Relaxed crystal structures

CuMg14CdO16 (Pmmm), relaxed in r2SCAN+U:
{"group": "Pmmm", "cell": {"a": 4.25, "b": 8.435, "c": 8.573}, "sites": [["Cu", "1a", 0, 0, 0], ["Mg", "1c", 0, 0, 0.5], ["Mg", "1g", 0, 0.5, 0.5], ["Mg", "2o", 0.5, 0.2424, 0], ["Mg", "2p", 0.5, 0.249, 0.5], ["Mg", "2s", 0.5, 0, 0.2512], ["Mg", "2t", 0.5, 0.5, 0.2557], ["Mg", "4u", 0, 0.2454, 0.2539], ["Cd", "1e", 0, 0.5, 0], ["O", "1b", 0.5, 0, 0], ["O", "1d", 0.5, 0, 0.5], ["O", "1f", 0.5, 0.5, 0], ["O", "1h", 0.5, 0.5, 0.5], ["O", "2m", 0, 0.2309, 0], ["O", "2n", 0, 0.2501, 0.5], ["O", "2q", 0, 0, 0.2627], ["O", "2r", 0, 0.5, 0.2633], ["O", "4v", 0.5, 0.2505, 0.2485]]}

BaMgO2 (P3121), relaxed in r2SCAN+U:
{"group": "P3_121", "cell": {"a": 5.901, "c": 6.753}, "sites": [["Ba", "3b", 0.3453, 0, "5/6"], ["Mg", "3a", 0.4248, 0, "1/3"], ["O", "6c", 0.4287, 0.2979, 0.2067]]}

Mg2ThO4 (P4/nmm), relaxed in r2SCAN+U:
{"group": "P4/nmm", "origin": 1, "cell": {"a": 4.024, "c": 10.54}, "sites": [["Th", "2c", 0, 0.5, 0.1329], ["Mg", "2c", 0, 0.5, 0.703], ["Mg", "2b", 0, 0, 0.5], ["O", "2a", 0, 0, 0], ["O", "4f", 0, 0, 0.2626], ["O", "2c", 0, 0.5, 0.5187]]}

Mg6ThO8 (P4/nmm), relaxed in r2SCAN+U:
{"group": "P4/nmm", "origin": 1, "cell": {"a": 4.114, "c": 18.682}, "sites": [["Th", "2c", 0, 0.5, 0.0745], ["O", "2a", 0, 0, 0], ["O", "4f", 0, 0, 0.1458], ["Mg", "2c", 0, 0.5, 0.8366], ["Mg", "4f", 0, 0, 0.2708], ["O", "2c", 0, 0.5, 0.7318], ["O", "2c", 0, 0.5, 0.2749], ["O", "4f", 0, 0, 0.3858], ["Mg", "2c", 0, 0.5, 0.3852], ["Mg", "2c", 0, 0.5, 0.6132], ["Mg", "2b", 0, 0, 0.5], ["O", "2c", 0, 0.5, 0.5001]]}

Mg7Th2O11 (P4/nmm), relaxed in r2SCAN+U:
{"group": "P4/nmm", "origin": 1, "cell": {"a": 4.095, "c": 52.353}, "sites": [["Th", "2c", 0, 0.5, 0.0262], ["Th", "2c", 0, 0.5, 0.9213], ["Th", "2c", 0, 0.5, 0.1312], ["Th", "2c", 0, 0.5, 0.8159], ["O", "2a", 0, 0, 0], ["O", "4f", 0, 0, 0.0525], ["O", "4f", 0, 0, 0.105], ["O", "4f", 0, 0, 0.1575], ["O", "4f", 0, 0, 0.2096], ["Mg", "2c", 0, 0.5, 0.2161], ["Mg", "4f", 0, 0, 0.2546], ["O", "2c", 0, 0.5, 0.2536], ["O", "2c", 0, 0.5, 0.7439], ["O", "4f", 0, 0, 0.2958], ["Mg", "2c", 0, 0.5, 0.2961], ["Mg", "2c", 0, 0.5, 0.7044], ["Mg", "4f", 0, 0, 0.3366], ["O", "2c", 0, 0.5, 0.3366], ["O", "2c", 0, 0.5, 0.6633], ["O", "4f", 0, 0, 0.3775], ["Mg", "2c", 0, 0.5, 0.3775], ["Mg", "2c", 0, 0.5, 0.6225], ["Mg", "4f", 0, 0, 0.4183], ["O", "2c", 0, 0.5, 0.4183], ["O", "2c", 0, 0.5, 0.5817], ["O", "4f", 0, 0, 0.4592], ["Mg", "2c", 0, 0.5, 0.4592], ["Mg", "2c", 0, 0.5, 0.5408], ["Mg", "2b", 0, 0, 0.5], ["O", "2c", 0, 0.5, 0.5]]}

Bi2ThO5 (C2/m), relaxed in r2SCAN+U:
{"group": "C2/m", "cell": {"a": 5.712, "b": 5.678, "c": 8.377, "beta": 103.17}, "sites": [["Bi", "4i", 0.3394, 0, 0.6758], ["Th", "2a", 0, 0, 0], ["O", "2c", 0, 0, 0.5], ["O", "8j", 0.2147, 0.2405, 0.8331]]}

Bi6Mg26Th4O43 (P-1), relaxed in r2SCAN+U:
{"group": "P-1", "cell": {"a": 4.138, "b": 4.137, "c": 54.848, "alpha": 90.27, "beta": 92.43, "gamma": 89.9}, "sites": [["O", "1a", 0, 0, 0], ["Bi", "2i", 0.2864, 0.2734, 0.0258], ["O", "2i", 0.3682, 0.869, 0.049], ["O", "2i", 0.8936, 0.3438, 0.0489], ["Th", "2i", 0.866, 0.8295, 0.0732], ["O", "2i", 0.8384, 0.3153, 0.0974], ["O", "2i", 0.3638, 0.7901, 0.0974], ["Bi", "2i", 0.4458, 0.3857, 0.1205], ["O", "2i", 0.7329, 0.6593, 0.1463], ["Bi", "2i", 0.0179, 0.9322, 0.1722], ["O", "2i", 0.103, 0.5304, 0.1955], ["O", "2i", 0.6279, 0.0055, 0.1955], ["Th", "2i", 0.601, 0.4913, 0.2202], ["O", "2i", 0.1076, 0.4827, 0.2443], ["O", "2i", 0.6044, -0.0142, 0.2443], ["Mg", "2i", 0.1108, -0.0138, 0.2501], ["Mg", "2i", 0.1301, 0.4871, 0.2866], ["Mg", "2i", 0.6299, -0.0128, 0.2866], ["O", "2i", 0.1293, -0.0132, 0.2858], ["O", "2i", 0.6308, 0.4873, 0.2878], ["Mg", "2i", 0.152, -0.0106, 0.3259], ["Mg", "2i", 0.6518, 0.4895, 0.3254], ["O", "2i", 0.1519, 0.4894, 0.3256], ["O", "2i", 0.6518, -0.0105, 0.3256], ["O", "2i", 0.1737, -0.0082, 0.3644], ["O", "2i", 0.6737, 0.4918, 0.3644], ["Mg", "2i", 0.1737, 0.4918, 0.3644], ["Mg", "2i", 0.6737, -0.0082, 0.3644], ["Mg", "2i", 0.1955, -0.0058, 0.4031], ["Mg", "2i", 0.6955, 0.4942, 0.4031], ["O", "2i", 0.1955, 0.4942, 0.4031], ["O", "2i", 0.6955, -0.0058, 0.4031], ["O", "2i", 0.2173, -0.0035, 0.4419], ["O", "2i", 0.7173, 0.4965, 0.4419], ["Mg", "2i", 0.2173, 0.4965, 0.4419], ["Mg", "2i", 0.7173, -0.0035, 0.4419], ["Mg", "2i", 0.2391, -0.0012, 0.4806], ["Mg", "2i", 0.7391, 0.4988, 0.4806], ["O", "2i", 0.2391, 0.4988, 0.4806], ["O", "2i", 0.7391, -0.0012, 0.4806]]}

Bi2Mg14Th2O21 (C2/m), relaxed in r2SCAN+U:
{"group": "C2/m", "cell": {"a": 5.854, "b": 5.846, "c": 51.662, "beta": 91.37}, "sites": [["O", "4g", 0, 0.2528, 0], ["Th", "4i", 0.2505, 0, 0.0264], ["O", "8j", 0.9828, 0.2391, 0.0523], ["Bi", "4i", 0.8194, 0, 0.0767], ["O", "4i", 0.0966, 0, 0.1042], ["Bi", "4i", 0.3745, 0, 0.1316], ["O", "8j", 0.2144, 0.2375, 0.1563], ["Th", "4i", 0.9416, 0, 0.1825], ["O", "8j", 0.1887, 0.2516, 0.2081], ["Mg", "4i", 0.4415, 0, 0.2142], ["Mg", "8j", 0.1984, 0.2501, 0.2529], ["O", "4i", 0.448, 0, 0.2521], ["O", "4i", 0.9488, 0, 0.2543], ["O", "8j", 0.207, 0.25, 0.2943], ["Mg", "4i", 0.4571, 0, 0.2947], ["Mg", "4i", 0.957, 0, 0.2942], ["Mg", "8j", 0.2157, 0.25, 0.3355], ["O", "4i", 0.4656, 0, 0.3355], ["O", "4i", 0.9657, 0, 0.3355], ["O", "8j", 0.2243, 0.25, 0.3766], ["Mg", "4i", 0.4743, 0, 0.3766], ["Mg", "4i", 0.9743, 0, 0.3766], ["Mg", "8j", 0.2329, 0.25, 0.4178], ["O", "4i", 0.4829, 0, 0.4178], ["O", "4i", 0.9829, 0, 0.4178], ["O", "8j", 0.2414, 0.25, 0.4589], ["Mg", "4i", 0.4914, 0, 0.4589], ["Mg", "4i", 0.9914, 0, 0.4589], ["Mg", "4f", 0.25, 0.25, 0.5], ["O", "2c", 0, 0, 0.5], ["O", "2d", 0, 0.5, 0.5]]}

Bi2Mg16O19 (Aem2), relaxed in r2SCAN+U:
{"group": "Aem2", "cell": {"a": 43.519, "b": 5.934, "c": 5.946}, "sites": [["O", "4a", 0, 0, -0.0599], ["Bi", "4c", 0.0268, 0.25, 0.7687], ["O", "4c", 0.0639, 0.25, 0], ["Bi", "4c", 0.0877, 0.25, 0.3483], ["O", "8d", 0.1121, 0.4964, 0.1627], ["Mg", "4c", 0.1138, 0.25, 0.8953], ["Mg", "8d", 0.1616, 0.4989, 0.1586], ["O", "4c", 0.1604, 0.25, 0.908], ["O", "4c", 0.1624, 0.25, 0.41], ["O", "8d", 0.21, 0.4997, 0.1589], ["Mg", "4c", 0.2101, 0.25, 0.9086], ["Mg", "4c", 0.2099, 0.25, 0.4092], ["Mg", "8d", 0.2583, 0.4999, 0.1589], ["O", "4c", 0.2583, 0.25, 0.9088], ["O", "4c", 0.2583, 0.25, 0.409], ["O", "8d", 0.3067, 0.5, 0.1589], ["Mg", "4c", 0.3067, 0.25, 0.9089], ["Mg", "4c", 0.3066, 0.25, 0.4089], ["Mg", "8d", 0.355, 0.5, 0.1589], ["O", "4c", 0.355, 0.25, 0.9089], ["O", "4c", 0.355, 0.25, 0.4089], ["O", "8d", 0.4033, 0.5, 0.1589], ["Mg", "4c", 0.4033, 0.25, 0.9089], ["Mg", "4c", 0.4033, 0.25, 0.4089], ["Mg", "8d", 0.4517, 0.5, 0.1589], ["O", "4c", 0.4517, 0.25, 0.9089], ["O", "4c", 0.4517, 0.25, 0.4089], ["O", "4b", 0.5, 0, 0.1589], ["Mg", "4c", 0.5, 0.25, 0.9089]]}

Bi6Mg16O25 (C2/m), relaxed in r2SCAN+U:
{"group": "C2/m", "cell": {"a": 5.95, "b": 5.906, "c": 31.896, "beta": 86.98}, "sites": [["O", "2a", 0, 0, 0], ["Bi", "4i", 0.261, 0, 0.043], ["O", "8j", 0.0873, 0.2503, 0.0804], ["Bi", "4i", 0.7495, 0, 0.1171], ["O", "4i", 0.5028, 0, 0.1676], ["Bi", "4i", 0.1458, 0, 0.2001], ["O", "8j", 0.3215, 0.2464, 0.2337], ["Mg", "4i", 0.5877, 0, 0.2363], ["Mg", "8j", 0.3062, 0.249, 0.3016], ["O", "4i", 0.5574, 0, 0.2999], ["O", "4i", 0.0545, 0, 0.3028], ["O", "8j", 0.2873, 0.2497, 0.3678], ["Mg", "4i", 0.5376, 0, 0.3679], ["Mg", "4i", 0.0371, 0, 0.3676], ["Mg", "8j", 0.2687, 0.2499, 0.4339], ["O", "4i", 0.5187, 0, 0.4339], ["O", "4i", 0.0186, 0, 0.4339], ["O", "4f", 0.25, 0.25, 0.5], ["Mg", "2c", 0, 0, 0.5], ["Mg", "2d", 0, 0.5, 0.5]]}

Bi2Mg6O9 (Aem2), relaxed in r2SCAN+U:
{"group": "Aem2", "cell": {"a": 22.517, "b": 5.916, "c": 5.945}, "sites": [["O", "4a", 0, 0, 0.9401], ["Bi", "4c", 0.052, 0.25, 0.7684], ["O", "4c", 0.1237, 0.25, 0], ["Bi", "4c", 0.1696, 0.25, 0.3485], ["O", "8d", 0.217, 0.4964, 0.1627], ["Mg", "4c", 0.2205, 0.25, 0.8958], ["Mg", "8d", 0.3129, 0.4989, 0.1587], ["O", "4c", 0.3105, 0.25, 0.9081], ["O", "4c", 0.3146, 0.25, 0.4101], ["O", "8d", 0.4065, 0.4997, 0.159], ["Mg", "4c", 0.4068, 0.25, 0.9087], ["Mg", "4c", 0.4062, 0.25, 0.4093], ["Mg", "4b", 0.5, 0, 0.159], ["O", "4c", 0.4999, 0.25, 0.909]]}

Bi2Mg5NiO9 (Aem2), relaxed in r2SCAN+U:
{"group": "Aem2", "cell": {"a": 22.381, "b": 5.913, "c": 5.94}, "sites": [["O", "4a", 0, 0, 0.9401], ["Bi", "4c", 0.0525, 0.25, 0.7689], ["O", "4c", 0.1239, 0.25, 1.0042], ["Bi", "4c", 0.1711, 0.25, 0.3578], ["O", "8d", 0.217, 0.4989, 0.1651], ["Ni", "4c", 0.2187, 0.25, 0.9045], ["Mg", "8d", 0.3114, 0.4999, 0.1605], ["O", "4c", 0.3098, 0.25, 0.9098], ["O", "4c", 0.3131, 0.25, 0.4112], ["O", "8d", 0.4058, 0.4998, 0.1604], ["Mg", "4c", 0.4064, 0.25, 0.9103], ["Mg", "4c", 0.4054, 0.25, 0.4106], ["Mg", "4b", 0.5, 0, 0.1604], ["O", "4c", 0.5, 0.25, 0.9104]]}

Bi2Mg7NiO11 (Aem2), relaxed in r2SCAN+U:
{"group": "Aem2", "cell": {"a": 26.573, "b": 5.92, "c": 5.942}, "sites": [["O", "4a", 0, 0, 0.9401], ["Bi", "4c", 0.0441, 0.25, 0.769], ["O", "4c", 0.1043, 0.25, 0.0042], ["Bi", "4c", 0.144, 0.25, 0.3577], ["O", "8d", 0.1826, 0.4989, 0.165], ["Ni", "4c", 0.184, 0.25, 0.9043], ["Mg", "8d", 0.262, 0.4999, 0.1603], ["O", "4c", 0.2607, 0.25, 0.9097], ["O", "4c", 0.2634, 0.25, 0.4109], ["O", "8d", 0.3415, 0.4998, 0.1602], ["Mg", "4c", 0.3419, 0.25, 0.9101], ["Mg", "4c", 0.3412, 0.25, 0.4104], ["Mg", "8d", 0.4208, 0.5, 0.1602], ["O", "4c", 0.4208, 0.25, 0.9102], ["O", "4c", 0.4208, 0.25, 0.4103], ["O", "4b", 0.5, 0, 0.1602], ["Mg", "4c", 0.5, 0.25, 0.9102]]}

Bi2Mg5NiO9 (Aem2), relaxed in PBE0:
{"group": "Aem2", "cell": {"a": 22.38, "b": 5.914, "c": 5.942}, "sites": [["O", "4a", 0, 0, 0.9401], ["Bi", "4c", 0.0523, 0.25, 0.7744], ["O", "4c", 0.1232, 0.25, 0.0078], ["Bi", "4c", 0.1709, 0.25, 0.3519], ["O", "8d", 0.2169, 0.4975, 0.1655], ["Ni", "4c", 0.219, 0.25, 0.9027], ["Mg", "8d", 0.3116, 0.4997, 0.1598], ["O", "4c", 0.3096, 0.25, 0.9089], ["O", "4c", 0.3134, 0.25, 0.4107], ["O", "8d", 0.4059, 0.4998, 0.1597], ["Mg", "4c", 0.4065, 0.25, 0.9096], ["Mg", "4c", 0.4055, 0.25, 0.4099], ["Mg", "4b", 0.5, 0, 0.1597], ["O", "4c", 0.5, 0.25, 0.9097]]}
